Relaxed crystal structures

Y2NiAs2 (P63/mmc), relaxed in r2SCAN+rVV10:
{"group": "P6_3/mmc", "cell": {"a": 4.068, "c": 14.251}, "sites": [["Y", "4f", "1/3", "2/3", 0.1173], ["Ni", "2b", 0, 0, 0.25], ["As", "2a", 0, 0, 0], ["As", "2d", "1/3", "2/3", 0.75]]}

KNbNiAs2 (I-4m2), relaxed in r2SCAN+rVV10:
{"group": "I-4m2", "cell": {"a": 3.943, "c": 14.081}, "sites": [["K", "2a", 0, 0, 0], ["Nb", "2c", 0, 0.5, 0.25], ["Ni", "2d", 0, 0.5, 0.75], ["As", "4e", 0, 0, 0.358]]}

K2TiNiAs2 (P-4m2), relaxed in r2SCAN+rVV10:
{"group": "P-4m2", "cell": {"a": 4.115, "c": 8.081}, "sites": [["K", "2g", 0, 0.5, 0.6484], ["Ti", "1a", 0, 0, 0], ["Ni", "1b", 0.5, 0.5, 0], ["As", "2g", 0, 0.5, 0.1734]]}

K2HfNiAs2 (P-4m2), relaxed in r2SCAN+rVV10:
{"group": "P-4m2", "cell": {"a": 4.164, "c": 8.233}, "sites": [["K", "2g", 0, 0.5, 0.6429], ["Hf", "1a", 0, 0, 0], ["Ni", "1b", 0.5, 0.5, 0], ["As", "2g", 0, 0.5, 0.1869]]}

Sc3Ni2As3 (Imm2), relaxed in r2SCAN+rVV10:
{"group": "Imm2", "cell": {"a": 4.018, "b": 12.079, "c": 5.703}, "sites": [["Sc", "4d", 0, 0.1542, 0.75], ["Sc", "2b", 0, 0.5, 0.6944], ["Ni", "4d", 0, 0.3336, -0.0251], ["As", "4d", 0, 0.1714, 0.2375], ["As", "2b", 0, 0.5, 0.2092]]}

K2Ta2NiAs4 (C222), relaxed in r2SCAN+rVV10:
{"group": "C222", "cell": {"a": 5.528, "b": 14.364, "c": 5.525}, "sites": [["K", "4k", 0.25, 0.25, 0.7481], ["Ta", "2b", 0, 0.5, 0], ["Ta", "2d", 0, 0, 0.5], ["Ni", "2a", 0, 0, 0], ["As", "8l", 0.2376, 0.1069, 0.2374]]}

NiAs2 (C2/c), relaxed in r2SCAN+rVV10:
{"group": "I2/a", "cell": {"a": 5.934, "b": 5.917, "c": 6.568, "beta": 115.44}, "sites": [["Ni", "4c", 0.25, 0.75, 0.25], ["As", "8f", 0.3732, 0.1068, 0.2069]]}

ScNiAs (P63mc), relaxed in r2SCAN+rVV10:
{"group": "P6_3mc", "cell": {"a": 4.017, "c": 6.556}, "sites": [["Sc", "2a", 0, 0, 0], ["Ni", "2b", "1/3", "2/3", 0.3268], ["As", "2b", "1/3", "2/3", 0.7252]]}

LuNiAs (F-43m), relaxed in r2SCAN+rVV10:
{"group": "F-43m", "cell": {"a": 5.934}, "sites": [["Lu", "4b", 0.5, 0.5, 0.5], ["Ni", "4c", 0.25, 0.25, 0.25], ["As", "4a", 0, 0, 0]]}

ScNiAs (F-43m), relaxed in PBEsol:
{"group": "F-43m", "cell": {"a": 5.755}, "sites": [["Sc", "4b", 0.5, 0.5, 0.5], ["Ni", "4c", 0.25, 0.25, 0.25], ["As", "4a", 0, 0, 0]]}
